Relaxed structures: R-3m BaSiF6(10-10) on P21/c TaON(100)

1 cell of BaSiF6(10-10) on 2 of TaON(100), with [0001] along [011]; the film is strained by +4.6% and +0.6% in the plane and −1.1% along its normal. The learned potential PET-MAD placed the film on the substrate, for up to three pairs of terminations. DFT then relaxed up to 6 Å on each side of the interface, with the rest of the substrate held and the rest of the film rigid, and the same atoms of each slab alone.

The interface (9 Ba, 54 F, 32 N, 32 O, 9 Si and 32 Ta atoms), relaxed in r2SCAN+rVV10:
168
Lattice="5.0313 5.1739 0 -5.0313 5.1739 0 0 0 51.84" pbc="T T F"
O 1.349 2.797 6.553
O -3.862 5.383 6.553
O 1.169 5.383 6.553
O 1.348 7.971 6.553
Ta 0.358 3.987 7.698
Ta -2.874 6.575 7.695
Ta 2.157 6.575 7.695
Ta 0.358 9.161 7.698
N -1.252 2.757 8.289
N -1.264 5.346 8.286
N 3.767 5.346 8.286
N -1.252 7.931 8.289
N 1.22 2.645 9.041
N -3.737 5.233 9.04
N 1.295 5.233 9.04
N 1.22 7.819 9.041
Ta -0.277 1.399 9.655
Ta -2.238 3.986 9.653
Ta 2.793 3.986 9.653
Ta -0.277 6.573 9.655
O -1.636 2.288 10.781
O -0.88 4.875 10.78
O 4.152 4.875 10.78
O -1.636 7.462 10.781
O 0.858 1.373 11.434
O -3.372 3.96 11.432
O 1.659 3.96 11.432
O 0.857 6.547 11.434
Ta 0.225 4.829 12.537
Ta -2.74 7.416 12.537
Ta 2.291 7.416 12.537
Ta 0.225 10.003 12.537
N -1.226 3.582 13.269
N -1.29 6.169 13.269
N 3.742 6.169 13.269
N -1.226 8.756 13.269
N 1.226 3.473 13.828
N -3.742 6.06 13.828
N 1.29 6.06 13.828
N 1.226 8.647 13.828
Ta -0.225 2.226 14.559
Ta -2.291 4.813 14.559
Ta 2.74 4.813 14.559
Ta -0.225 7.4 14.559
O -1.652 3.083 15.683
O -0.864 5.67 15.683
O 4.168 5.67 15.683
O -1.652 8.257 15.683
O 0.864 2.208 16.301
O -3.379 4.795 16.301
O 1.652 4.795 16.301
O 0.864 7.382 16.301
Ta 0.225 0.478 17.425
Ta -2.74 3.065 17.425
Ta 2.291 3.065 17.425
Ta 0.225 5.652 17.425
N -1.29 1.818 18.157
N -1.226 4.405 18.157
N 3.805 4.405 18.157
N -1.29 6.992 18.157
N 1.29 1.709 18.716
N -3.805 4.296 18.716
N 1.226 4.296 18.716
N 1.29 6.883 18.716
Ta -0.225 3.049 19.447
Ta -2.291 5.636 19.447
Ta 2.74 5.636 19.447
Ta -0.225 8.223 19.447
O -0.864 1.322 20.569
O -1.655 3.903 20.568
O 3.371 3.907 20.558
O -0.849 6.489 20.555
O 0.862 3.02 21.204
O -3.385 5.614 21.202
O 1.637 5.601 21.191
O 0.886 8.195 21.195
Ta 0.248 1.302 22.323
Ta -2.765 3.885 22.327
Ta 2.247 3.888 22.312
Ta 0.276 6.477 22.319
N -1.296 7.81 22.907
N -1.279 2.651 23.016
N -1.204 5.23 22.959
N 3.77 5.246 22.955
N -3.817 5.128 23.648
N 1.284 2.545 23.681
N 1.243 5.13 23.678
N 1.29 7.718 23.665
Ta -0.347 9.072 24.243
Ta -0.321 3.937 24.321
Ta -2.186 6.509 24.266
Ta 2.855 6.476 24.354
O -1.602 4.929 25.392
O 3.752 5.015 25.439
O -1.121 7.588 25.39
O -1.019 2.414 25.471
F 1.584 6.565 26.183
F 0.854 4.306 26.555
F -0.501 6.04 27.468
Si 1.091 5.665 27.607
Ba -1.518 3.399 27.786
F 2.678 5.261 27.896
F -2.851 7.175 28.292
F 1.299 7.111 28.465
F -3.551 4.859 28.673
F -0.048 1.448 28.992
F 0.661 4.714 28.976
Ba -0.967 8.82 29.536
Si -3.523 6.333 29.563
F -1.937 5.965 30.12
F -1.87 2.84 30.341
F 1.526 2.586 30.482
F -4.187 5.478 30.876
F 2.56 5.717 30.95
F 0.888 7.4 31.018
Ba -0.038 4.65 31.68
Si 2.445 7.252 31.672
F -1.025 8.807 32.336
F -1.046 1.896 32.35
F -2.677 3.631 32.355
F 1.742 3.098 33.025
F -1.656 6.543 33.022
F 1.72 6.54 33.041
Ba -4.261 5.52 33.707
Si -1.747 8.105 33.707
F -0.186 4.495 34.373
F 3.193 4.493 34.392
F -0.207 7.932 34.387
F -0.818 2.232 35.058
F -2.451 3.961 35.062
F -2.473 7.402 35.077
Si -0.909 3.793 35.743
Ba 1.609 6.382 35.744
F 0.632 3.621 36.424
F -4.379 5.358 36.409
F -1 5.356 36.428
F -1.634 3.09 37.114
F 3.419 4.823 37.099
F 0.021 8.268 37.095
Ba -2.584 7.245 37.781
Si -0.07 9.829 37.78
F 1.491 6.22 38.446
F -0.161 1.044 38.465
F -3.561 4.483 38.46
F 0.86 3.956 39.132
F -0.774 5.685 39.135
F -0.796 9.127 39.151
Ba -1.758 2.913 39.832
Si 0.765 5.517 39.812
F 2.3 5.361 40.499
F 0.654 7.07 40.501
F -2.599 7.259 40.641
F -3.151 4.955 41.138
F 0.157 1.455 41.154
F 0.034 4.8 41.182
Si -3.37 6.452 41.928
Ba -0.797 9.076 41.881
F -2.01 2.695 42.514
F 1.495 2.804 42.704
F -1.847 6.327 42.696
F 2.499 5.594 43.227
F -4.125 5.657 43.173
F 0.785 7.298 43.258
Ba -0.212 4.534 43.781
Si 2.357 7.157 43.969
F -1.122 1.883 44.572
F -2.784 3.531 44.605
F 1.618 6.388 45.262

The strained slab of R-3m BaSiF6(10-10) alone (9 Ba, 54 F and 9 Si atoms), relaxed in r2SCAN+rVV10:
72
Lattice="5.0313 5.1739 0 -5.0313 5.1739 0 0 0 33.6" pbc="T T F"
F 1.598 6.371 7.315
F 0.974 4.055 7.973
F -0.692 5.697 8.008
Si 0.865 5.603 8.605
Ba -1.594 3.055 8.767
F 2.434 5.461 9.316
F 0.721 7.162 9.35
F -2.716 7.113 9.391
F 0.038 1.265 9.86
F -3.3 4.79 9.851
F 0.2 4.888 10.057
Si -3.472 6.311 10.629
Ba -1.011 8.861 10.671
F 1.337 2.63 11.421
F -1.855 2.78 11.366
F -1.97 6.133 11.403
F -4.242 5.501 11.914
F 2.557 5.687 12.052
F 0.911 7.4 12.056
Ba -0.062 4.668 12.721
Si 2.447 7.239 12.736
F -1.044 1.894 13.41
F -2.676 3.628 13.415
F -1.023 8.805 13.396
F 1.743 3.096 14.085
F -1.655 6.541 14.082
F 1.721 6.537 14.101
Ba -4.26 5.517 14.767
Si -1.746 8.102 14.767
F -0.185 4.493 15.432
F -0.206 7.93 15.447
F 3.194 4.491 15.451
F -0.817 2.229 16.118
F -2.45 3.958 16.122
F -2.472 7.399 16.137
Si -0.908 3.79 16.803
Ba 1.61 6.38 16.804
F 0.633 3.618 17.484
F -4.378 5.355 17.469
F -0.998 5.353 17.488
F -1.633 3.088 18.174
F 3.42 4.82 18.159
F 0.022 8.265 18.155
Ba -2.583 7.242 18.841
Si -0.069 9.827 18.84
F -0.16 1.042 19.525
F -3.56 4.481 19.52
F 1.492 6.218 19.506
F 0.861 3.954 20.192
F -0.772 5.683 20.195
F -0.794 9.124 20.21
Ba -1.757 2.91 20.892
Si 0.766 5.515 20.872
F 2.302 5.358 21.559
F 0.655 7.067 21.561
F -2.598 7.256 21.701
F 0.158 1.453 22.214
F 0.035 4.797 22.242
F -3.15 4.953 22.198
Ba -0.796 9.073 22.941
Si -3.369 6.449 22.988
F -2.009 2.693 23.575
F 1.496 2.801 23.764
F -1.846 6.324 23.756
F -4.124 5.654 24.233
F 2.5 5.591 24.287
F 0.786 7.295 24.318
Ba -0.211 4.531 24.84
Si 2.358 7.155 25.029
F -1.121 1.88 25.632
F -2.783 3.528 25.665
F 1.619 6.385 26.322
